Relaxed surfaces of Ru (P63/mmc)

Miller indices refer to the conventional cell with roughly a = 2.7 Å, c = 4.3 Å. A slab's termination, or an adsorbate's site, needn't be the most stable one. Unless it was free, the lattice is the bulk crystal's, which may come from another functional.

A (0001) slab with N added as an adsorbate (NRu28), relaxed in RPBE with the first 14 atoms held:
29
Lattice="-1.3675 7.1058 0 -6.8375 2.3686 0 0 0 20.8867" pbc="T T F"
Ru -1.368 0.79 6.03
Ru -5.47 3.158 6.03
Ru -2.735 3.158 6.03
Ru -6.838 5.527 6.03
Ru -4.103 5.527 6.03
Ru -1.368 5.527 6.03
Ru -5.47 7.895 6.03
Ru -2.735 1.579 8.107
Ru -6.838 3.948 8.107
Ru -4.103 3.948 8.107
Ru -1.368 3.948 8.107
Ru -5.47 6.316 8.107
Ru -2.735 6.316 8.107
Ru -6.838 8.685 8.107
Ru -5.47 7.895 10.226
Ru -1.373 0.792 10.282
Ru -2.741 3.143 10.293
Ru -5.469 3.152 10.282
Ru -6.832 5.53 10.282
Ru -4.113 5.54 10.293
Ru -1.351 5.529 10.293
Ru -2.667 1.604 12.426
Ru -6.838 3.948 12.368
Ru -1.437 3.911 12.355
Ru -4.1 4.026 12.355
Ru -5.483 6.245 12.426
Ru -2.668 6.274 12.355
Ru -6.893 8.731 12.425
N -5.47 7.896 13.424

A (0001) slab with N added as an adsorbate (NRu28), relaxed in RPBE with the first 14 atoms held:
29
Lattice="-1.3675 7.1058 0 -6.8375 2.3686 0 0 0 20.8867" pbc="T T F"
Ru -1.368 0.79 6.03
Ru -5.47 3.158 6.03
Ru -2.735 3.158 6.03
Ru -6.838 5.527 6.03
Ru -4.103 5.527 6.03
Ru -1.368 5.527 6.03
Ru -5.47 7.895 6.03
Ru -2.735 1.579 8.107
Ru -6.838 3.948 8.107
Ru -4.103 3.948 8.107
Ru -1.368 3.948 8.107
Ru -5.47 6.316 8.107
Ru -2.735 6.316 8.107
Ru -6.838 8.685 8.107
Ru -1.364 0.793 10.268
Ru -5.469 3.154 10.268
Ru -2.735 3.158 10.266
Ru -6.833 5.534 10.257
Ru -4.111 5.527 10.257
Ru -1.372 5.528 10.268
Ru -5.466 7.888 10.257
Ru -2.795 1.624 12.343
Ru -1.376 3.873 12.343
Ru -4.034 3.977 12.343
Ru -5.47 6.316 12.337
Ru -6.829 4.023 12.467
Ru -2.805 6.286 12.467
Ru -6.776 8.639 12.467
N 0 0 13.466
